Relaxed structures: Ac2FeN3

In Ac2FeN3, one N atom in 18 (next to 2 Fe) was replaced by O or P. All runs used one cell of 36 atoms, in which the atoms and the lattice relaxed.

O substituting for N (next to 2 Fe) in Ac2FeN3 (Immm), 1 in 18, spin-polarized, relaxed in r2SCAN:
36
Lattice="7.7256 -0.002 0 1.9299 5.8779 -6.5111 1.9299 5.8779 6.5111" pbc="T T T"
N 1.935 5.88 -4.508
N 5.788 5.874 -4.509
N 7.721 3.923 -1.983
N 7.726 7.831 -1.983
Ac 5.807 1.945 -1.899
Ac 1.918 1.951 -1.902
N 3.865 3.913 -1.943
Ac 1.931 5.875 -1.868
Ac 5.79 5.881 -1.869
N 3.855 7.842 -1.947
Ac 5.803 9.804 -1.902
Ac 9.642 9.809 -1.898
Fe 0.008 0.018 0
N 3.856 1.929 0
N 7.738 1.95 0
Fe 3.864 3.772 0
Fe 7.724 3.912 0
O 3.865 5.882 0
N 7.719 5.877 0
Fe 7.722 7.838 0
Fe 3.861 7.979 0
N 3.875 9.822 0
N 7.711 9.803 0
Fe 7.717 11.737 0
Ac 5.807 1.945 1.899
Ac 1.918 1.951 1.902
N 3.865 3.913 1.943
Ac 1.931 5.875 1.868
Ac 5.79 5.881 1.869
N 3.855 7.842 1.947
Ac 5.803 9.804 1.902
Ac 9.642 9.809 1.898
N 7.721 3.923 1.983
N 7.726 7.831 1.983
N 1.935 5.88 4.508
N 5.788 5.874 4.509

O substituting for N (next to 2 Fe) in Ac2FeN3 (Immm), 1 in 18, spin-polarized, relaxed in PBEsol:
36
Lattice="7.6968 -0.0024 0 1.9223 5.7453 -6.4281 1.9223 5.7453 6.4281" pbc="T T T"
N 1.927 5.748 -4.441
N 5.764 5.741 -4.439
N 7.691 3.833 -1.963
N 7.699 7.658 -1.965
Ac 1.908 1.903 -1.874
Ac 5.789 1.897 -1.871
N 3.849 3.814 -1.924
N 3.84 7.671 -1.925
Ac 5.781 9.584 -1.875
Ac 9.6 9.592 -1.872
Ac 1.93 5.742 -1.827
Ac 5.767 5.748 -1.829
Fe 0.004 0.01 0
N 3.844 1.869 0
N 7.707 1.906 0
Fe 3.849 3.671 0
Fe 7.698 3.818 0
O 3.855 5.741 0
N 7.695 5.745 0
Fe 7.693 7.674 0
Fe 3.843 7.815 0
N 3.854 9.618 0
N 7.682 9.585 0
Fe 7.687 11.48 0
Ac 1.93 5.742 1.827
Ac 5.767 5.748 1.829
Ac 1.908 1.903 1.874
Ac 5.789 1.897 1.871
N 3.849 3.814 1.924
N 3.84 7.671 1.925
Ac 5.781 9.584 1.875
Ac 9.6 9.592 1.872
N 7.691 3.833 1.963
N 7.699 7.658 1.965
N 1.927 5.748 4.441
N 5.764 5.741 4.439

P substituting for N (next to 2 Fe) in Ac2FeN3 (Immm), 1 in 18, spin-polarized, relaxed in r2SCAN:
36
Lattice="7.8388 0.0053 0.0016 1.9623 6.0012 -6.6518 1.9651 5.8648 6.5305" pbc="T T T"
N 5.891 5.904 -4.619
N 9.772 6.032 -4.624
N 3.949 8.032 -2.194
N 7.869 3.957 -2.076
N 7.83 7.896 -2.077
N 3.893 4.073 -1.971
Ac 9.715 5.933 -1.999
Ac 5.945 5.953 -1.983
Ac 9.742 9.916 -1.98
Ac 5.916 9.975 -2.048
Ac 1.936 1.967 -1.86
Ac 5.871 2.038 -1.869
Fe 3.94 8.285 -0.36
Fe 7.825 7.902 -0.081
N 7.839 9.837 -0.088
N 3.928 10.092 -0.109
Fe 7.841 11.834 -0.1
Fe 7.826 0.069 0.027
N 3.858 1.826 0.001
N 7.859 2.028 -0.029
Fe 3.899 3.765 0.036
Fe 7.843 3.936 -0.037
N 7.827 5.907 -0.027
P 3.893 6.257 0.263
N 3.904 7.541 1.524
Ac 5.935 9.892 1.793
Ac 9.756 9.852 1.784
Ac 1.944 1.933 1.912
Ac 5.871 1.933 1.901
N 3.936 3.95 2.01
N 7.81 3.897 2.001
Ac 6.074 5.844 1.977
Ac 9.578 5.831 2.004
N 7.819 7.937 1.972
N 9.777 5.934 4.543
N 5.909 5.851 4.555

P substituting for N (next to 2 Fe) in Ac2FeN3 (Immm), 1 in 18, spin-polarized, relaxed in PBEsol:
36
Lattice="7.8299 0.0079 0.0013 1.9624 5.8273 -6.5784 1.9647 5.673 6.4386" pbc="T T T"
Fe 5.867 5.814 -6.554
N 5.878 5.744 -4.562
N 9.766 5.848 -4.564
N 3.959 7.793 -2.2
N 7.872 3.837 -2.083
N 7.811 7.676 -2.071
Ac 5.954 5.773 -1.971
Ac 9.691 5.762 -1.983
Ac 9.747 9.625 -1.954
Ac 5.911 9.681 -2.029
N 3.88 3.955 -1.899
Ac 1.929 1.925 -1.82
Ac 5.874 1.997 -1.822
Fe 3.951 7.983 -0.403
Fe 7.809 7.666 -0.099
N 7.809 9.569 -0.109
N 3.956 9.752 -0.115
Fe 7.826 0.059 0.036
N 3.879 1.847 0.017
N 7.846 1.962 -0.022
Fe 7.837 3.823 -0.027
N 7.821 5.752 -0.047
Fe 3.89 3.68 0.074
P 3.89 5.948 0.177
N 3.894 7.186 1.459
Ac 9.749 9.536 1.728
Ac 5.935 9.584 1.75
Ac 1.936 1.864 1.871
Ac 5.872 1.868 1.871
Ac 6.074 5.684 1.938
N 7.806 7.708 1.941
N 3.921 3.835 1.961
N 7.799 3.773 1.974
Ac 9.562 5.666 1.96
N 5.906 5.692 4.489
N 9.757 5.734 4.475
